Relaxed structures: Fm-3m Au(111) on P-4m2 CdZnTe2(100) [zincblende (110)]

15 cells of Au(111) on 4 of CdZnTe2(100), with [10-1] along [010]; the film is strained by +1.6% and +1.4% in the plane and −2.0% along its normal. The learned potential PET-MAD placed the film on the substrate, for up to three pairs of terminations. DFT then relaxed up to 6 Å on each side of the interface, with the rest of the substrate held and the rest of the film rigid, and the same atoms of each slab alone.

The interface (Au75Cd20Te40Zn20), relaxed in r2SCAN+rVV10:
155
Lattice="-8.861 0 0 -4.4305 -12.7613 0 0 0 46.08" pbc="T T F"
Te -8.863 -11.117 7.062
Te -4.432 -11.117 7.062
Te -8.863 -4.736 7.062
Te -4.432 -4.736 7.062
Zn -11.08 -9.983 7.851
Zn -6.649 -9.983 7.851
Zn -6.649 -3.603 7.851
Zn -2.219 -3.603 7.851
Cd -8.86 -12.674 9.406
Cd -4.429 -12.674 9.406
Cd -8.86 -6.293 9.406
Cd -4.429 -6.293 9.406
Te -11.077 -8.044 9.575
Te -6.646 -8.044 9.575
Te -6.646 -1.663 9.575
Te -2.216 -1.663 9.575
Te -8.861 -11.034 11.73
Te -4.431 -11.034 11.73
Zn -11.076 -9.571 11.73
Zn -6.646 -9.571 11.73
Te -8.861 -4.653 11.73
Te -4.431 -4.653 11.73
Zn -6.646 -3.19 11.73
Zn -2.215 -3.19 11.73
Te -11.076 -8.108 13.946
Te -6.646 -8.108 13.946
Cd -8.861 -6.381 13.946
Cd -4.431 -6.381 13.946
Te -6.646 -1.727 13.946
Te -2.215 -1.727 13.946
Cd -4.431 0 13.946
Cd 0 0 13.946
Te -8.861 -11.034 16.161
Te -4.431 -11.034 16.161
Zn -11.076 -9.571 16.161
Zn -6.646 -9.571 16.161
Te -8.861 -4.653 16.161
Te -4.431 -4.653 16.161
Zn -6.646 -3.19 16.161
Zn -2.215 -3.19 16.161
Te -11.076 -8.108 18.376
Te -6.646 -8.108 18.376
Cd -8.861 -6.381 18.376
Cd -4.431 -6.381 18.376
Te -6.646 -1.727 18.376
Te -2.215 -1.727 18.376
Cd -4.431 0 18.376
Cd 0 0 18.376
Te -8.861 -11.034 20.591
Te -4.431 -11.034 20.591
Zn -11.076 -9.571 20.591
Zn -6.646 -9.571 20.591
Te -8.861 -4.653 20.591
Te -4.431 -4.653 20.591
Zn -6.646 -3.19 20.591
Zn -2.215 -3.19 20.591
Cd -13.271 -12.737 22.828
Cd -8.847 -12.745 22.843
Te -11.066 -8.102 22.792
Te -6.665 -8.068 22.752
Cd -4.426 -6.406 22.799
Cd -8.874 -6.347 22.837
Te -6.638 -1.702 22.768
Te -2.19 -1.703 22.773
Zn -6.651 -9.535 24.932
Zn -2.177 -3.262 24.893
Te -4.454 -10.989 25.014
Zn -11.061 -9.587 24.993
Te -4.446 -4.607 24.963
Zn -6.664 -3.154 24.981
Te -8.831 -10.998 25.053
Te -8.825 -4.684 25.107
Te -6.712 -1.455 26.972
Te -6.357 -8.054 27.102
Te -11.103 -8.033 27.122
Te -2.373 -1.823 27.107
Cd -4.698 -12.699 27.208
Cd -8.81 -12.532 27.397
Cd -8.705 -6.367 27.368
Cd -4.278 -5.883 27.405
Au -11.539 -9.513 29.498
Au -5.69 -9.502 29.49
Au -7.092 -11.989 29.613
Au -8.608 -4.464 29.579
Au -5.584 -4.481 29.574
Au -2.695 -4.463 29.57
Au -7.049 -2.038 29.604
Au -1.133 -1.918 29.627
Au -10.128 -11.996 29.727
Au -4.171 -11.925 29.734
Au -8.612 -9.554 29.701
Au -7.129 -6.916 29.718
Au -4.137 -1.9 29.686
Au -10.082 -6.932 29.759
Au -4.171 -6.978 29.881
Au -8.582 -1.04 31.946
Au -8.587 -11.254 32.029
Au -11.55 -11.215 32.019
Au -5.685 -11.215 32.004
Au -4.18 -8.751 31.984
Au -10.099 -8.694 31.999
Au -7.117 -8.689 31.987
Au -8.598 -6.118 32.033
Au -10.08 -3.558 31.965
Au -7.113 -3.567 31.964
Au -4.159 -3.56 31.994
Au -5.649 -1.031 31.983
Au -2.661 -1.007 31.98
Au -5.683 -6.109 32.066
Au -2.671 -6.098 32.073
Au -10.081 -10.389 34.319
Au -7.127 -10.389 34.319
Au -4.173 -10.389 34.319
Au -11.558 -7.837 34.319
Au -8.604 -7.837 34.319
Au -5.65 -7.837 34.319
Au -10.081 -5.284 34.319
Au -7.127 -5.284 34.319
Au -4.173 -5.284 34.319
Au -8.604 -2.732 34.319
Au -5.65 -2.732 34.319
Au -2.697 -2.732 34.319
Au -7.127 -0.18 34.319
Au -4.173 -0.18 34.319
Au -1.22 -0.18 34.319
Au -13.033 -12.093 36.636
Au -10.08 -12.093 36.636
Au -7.126 -12.093 36.636
Au -11.556 -9.541 36.636
Au -8.603 -9.541 36.636
Au -5.649 -9.541 36.636
Au -10.08 -6.989 36.636
Au -7.126 -6.989 36.636
Au -4.172 -6.989 36.636
Au -8.603 -4.436 36.636
Au -5.649 -4.436 36.636
Au -2.695 -4.436 36.636
Au -7.126 -1.884 36.636
Au -4.172 -1.884 36.636
Au -1.219 -1.884 36.636
Au -11.554 -11.239 39.006
Au -8.601 -11.239 39.006
Au -5.647 -11.239 39.006
Au -10.078 -8.687 39.006
Au -7.124 -8.687 39.006
Au -4.17 -8.687 39.006
Au -8.601 -6.135 39.006
Au -5.647 -6.135 39.006
Au -2.693 -6.135 39.006
Au -10.078 -3.583 39.006
Au -7.124 -3.583 39.006
Au -4.17 -3.583 39.006
Au -8.601 -1.03 39.006
Au -5.647 -1.03 39.006
Au -2.693 -1.03 39.006

The strained slab of Fm-3m Au(111) alone (Au75), relaxed in r2SCAN+rVV10:
75
Lattice="-8.861 0 0 -4.4305 -12.7613 0 0 0 22.4" pbc="T T F"
Au -13.018 -12.08 6.554
Au -10.063 -12.08 6.554
Au -7.11 -12.08 6.554
Au -11.54 -9.529 6.555
Au -8.586 -9.528 6.554
Au -5.633 -9.528 6.554
Au -10.063 -6.975 6.555
Au -7.11 -6.976 6.554
Au -4.155 -6.976 6.555
Au -8.586 -4.422 6.555
Au -5.633 -4.424 6.555
Au -2.679 -4.423 6.554
Au -7.11 -1.87 6.554
Au -4.157 -1.871 6.554
Au -1.203 -1.87 6.554
Au -11.545 -11.227 8.89
Au -8.591 -11.227 8.89
Au -5.637 -11.227 8.89
Au -10.068 -8.675 8.89
Au -7.114 -8.675 8.89
Au -4.16 -8.675 8.89
Au -8.591 -6.122 8.89
Au -5.637 -6.123 8.89
Au -2.684 -6.122 8.89
Au -10.068 -3.569 8.89
Au -7.114 -3.569 8.89
Au -4.16 -3.57 8.89
Au -8.591 -1.017 8.89
Au -5.637 -1.018 8.89
Au -2.684 -1.017 8.89
Au -10.069 -10.374 11.201
Au -7.115 -10.374 11.201
Au -4.161 -10.374 11.201
Au -11.545 -7.822 11.201
Au -8.592 -7.822 11.201
Au -5.638 -7.822 11.201
Au -10.069 -5.27 11.201
Au -7.115 -5.27 11.201
Au -4.161 -5.27 11.201
Au -8.592 -2.718 11.201
Au -5.638 -2.718 11.201
Au -2.684 -2.718 11.201
Au -7.115 -0.165 11.201
Au -4.161 -0.165 11.201
Au -1.208 -0.165 11.201
Au -13.021 -12.079 13.518
Au -10.067 -12.079 13.518
Au -7.114 -12.079 13.518
Au -11.544 -9.526 13.518
Au -8.591 -9.526 13.518
Au -5.637 -9.526 13.518
Au -10.067 -6.974 13.518
Au -7.114 -6.974 13.518
Au -4.16 -6.974 13.518
Au -8.591 -4.422 13.518
Au -5.637 -4.422 13.518
Au -2.683 -4.422 13.518
Au -7.114 -1.87 13.518
Au -4.16 -1.87 13.518
Au -1.206 -1.87 13.518
Au -11.542 -11.225 15.889
Au -8.588 -11.225 15.889
Au -5.635 -11.225 15.889
Au -10.065 -8.673 15.889
Au -7.112 -8.673 15.889
Au -4.158 -8.673 15.889
Au -8.588 -6.12 15.889
Au -5.635 -6.12 15.889
Au -2.681 -6.12 15.889
Au -10.065 -3.568 15.889
Au -7.111 -3.568 15.889
Au -4.158 -3.568 15.889
Au -8.588 -1.016 15.889
Au -5.635 -1.016 15.889
Au -2.681 -1.016 15.889

The interface (Au75Cd20Te40Zn20), relaxed in r2SCAN+rVV10:
155
Lattice="-8.861 0 0 -4.4305 -12.7613 0 0 0 44.8" pbc="T T F"
Te -11.08 -8.296 6.541
Te -6.65 -8.296 6.541
Te -6.65 -1.916 6.541
Te -2.219 -1.916 6.541
Cd -8.865 -6.842 7.26
Cd -4.434 -6.842 7.26
Cd -8.865 -0.461 7.26
Cd -4.434 -0.461 7.26
Zn -11.079 -9.532 8.847
Zn -6.648 -9.532 8.847
Zn -6.648 -3.151 8.847
Zn -2.218 -3.151 8.847
Te -8.864 -11.014 8.906
Te -4.434 -11.014 8.906
Te -8.864 -4.633 8.906
Te -4.434 -4.633 8.906
Te -11.076 -8.108 11.11
Te -6.646 -8.108 11.11
Cd -8.861 -6.381 11.11
Cd -4.431 -6.381 11.11
Te -6.646 -1.727 11.11
Te -2.215 -1.727 11.11
Cd -4.431 0 11.11
Cd 0 0 11.11
Te -8.861 -11.034 13.325
Te -4.431 -11.034 13.325
Zn -11.076 -9.571 13.325
Zn -6.646 -9.571 13.325
Te -8.861 -4.653 13.325
Te -4.431 -4.653 13.325
Zn -6.646 -3.19 13.325
Zn -2.215 -3.19 13.325
Te -11.076 -8.108 15.54
Te -6.646 -8.108 15.54
Cd -8.861 -6.381 15.54
Cd -4.431 -6.381 15.54
Te -6.646 -1.727 15.54
Te -2.215 -1.727 15.54
Cd -4.431 0 15.54
Cd 0 0 15.54
Te -8.861 -11.034 17.756
Te -4.431 -11.034 17.756
Zn -11.076 -9.571 17.756
Zn -6.646 -9.571 17.756
Te -8.861 -4.653 17.756
Te -4.431 -4.653 17.756
Zn -6.646 -3.19 17.756
Zn -2.215 -3.19 17.756
Te -11.076 -8.108 19.971
Te -6.646 -8.108 19.971
Cd -8.861 -6.381 19.971
Cd -4.431 -6.381 19.971
Te -6.646 -1.727 19.971
Te -2.215 -1.727 19.971
Cd -4.431 0 19.971
Cd 0 0 19.971
Te -8.861 -4.603 22.125
Te -8.852 -11.051 22.195
Te -4.435 -11.045 22.17
Zn -11.082 -9.591 22.19
Zn -6.639 -9.589 22.169
Te -4.419 -4.665 22.211
Zn -6.621 -3.201 22.178
Zn -2.227 -3.18 22.2
Cd -8.908 -6.456 24.179
Te -6.664 -8.066 24.321
Cd -4.361 -0.135 24.32
Cd -4.445 -12.749 24.412
Te -11.084 -8.124 24.405
Cd -4.416 -6.413 24.436
Te -6.663 -1.691 24.359
Te -2.146 -1.8 24.483
Te -4.441 -10.798 26.404
Te -8.904 -11.088 26.471
Zn -6.773 -9.474 26.547
Te -8.731 -4.819 26.456
Te -4.494 -4.567 26.566
Zn -6.797 -2.924 26.666
Zn -10.965 -9.363 26.778
Zn -1.996 -3.11 26.804
Au -7.57 -1.22 28.646
Au -1.848 -1.185 28.725
Au -9.274 -8.666 28.804
Au -4.812 -6.26 28.767
Au -7.822 -6.192 28.801
Au -4.682 -11.631 28.918
Au -10.653 -11.379 28.92
Au -7.606 -11.374 28.903
Au -3.354 -8.684 28.905
Au -6.345 -8.633 28.884
Au -4.736 -1.121 28.898
Au -10.74 -6.23 28.971
Au -9.198 -3.552 28.985
Au -3.27 -3.631 29.006
Au -6.244 -3.65 29.058
Au -12.165 -10.483 31.21
Au -9.185 -10.46 31.217
Au -6.233 -10.482 31.19
Au -7.79 -7.921 31.223
Au -4.806 -7.931 31.213
Au -9.225 -5.378 31.239
Au -6.285 -5.431 31.222
Au -6.267 -0.257 31.227
Au -3.281 -0.252 31.228
Au -0.335 -0.306 31.228
Au -10.694 -7.958 31.266
Au -3.351 -5.396 31.25
Au -7.744 -2.809 31.289
Au -4.769 -2.805 31.309
Au -1.832 -2.81 31.278
Au -12.176 -12.195 33.556
Au -9.222 -12.195 33.556
Au -6.268 -12.195 33.556
Au -10.699 -9.643 33.556
Au -7.745 -9.643 33.556
Au -4.792 -9.643 33.556
Au -9.222 -7.09 33.556
Au -6.269 -7.09 33.556
Au -3.315 -7.09 33.556
Au -7.745 -4.538 33.556
Au -4.792 -4.538 33.556
Au -1.838 -4.538 33.556
Au -9.222 -1.986 33.556
Au -6.268 -1.986 33.556
Au -3.315 -1.986 33.556
Au -10.698 -11.347 35.873
Au -7.744 -11.347 35.873
Au -4.791 -11.347 35.873
Au -9.221 -8.795 35.873
Au -6.267 -8.795 35.873
Au -3.314 -8.795 35.873
Au -10.698 -6.242 35.873
Au -7.744 -6.242 35.873
Au -4.791 -6.242 35.873
Au -9.221 -3.69 35.873
Au -6.267 -3.69 35.873
Au -3.314 -3.69 35.873
Au -7.744 -1.138 35.873
Au -4.791 -1.138 35.873
Au -1.837 -1.138 35.873
Au -12.173 -10.493 38.244
Au -9.219 -10.493 38.244
Au -6.265 -10.493 38.244
Au -10.696 -7.941 38.244
Au -7.742 -7.941 38.244
Au -4.788 -7.941 38.244
Au -9.219 -5.389 38.244
Au -6.265 -5.389 38.244
Au -3.312 -5.389 38.244
Au -7.742 -2.837 38.244
Au -4.788 -2.837 38.244
Au -1.835 -2.837 38.244
Au -6.265 -0.284 38.244
Au -3.312 -0.284 38.244
Au -0.358 -0.284 38.244
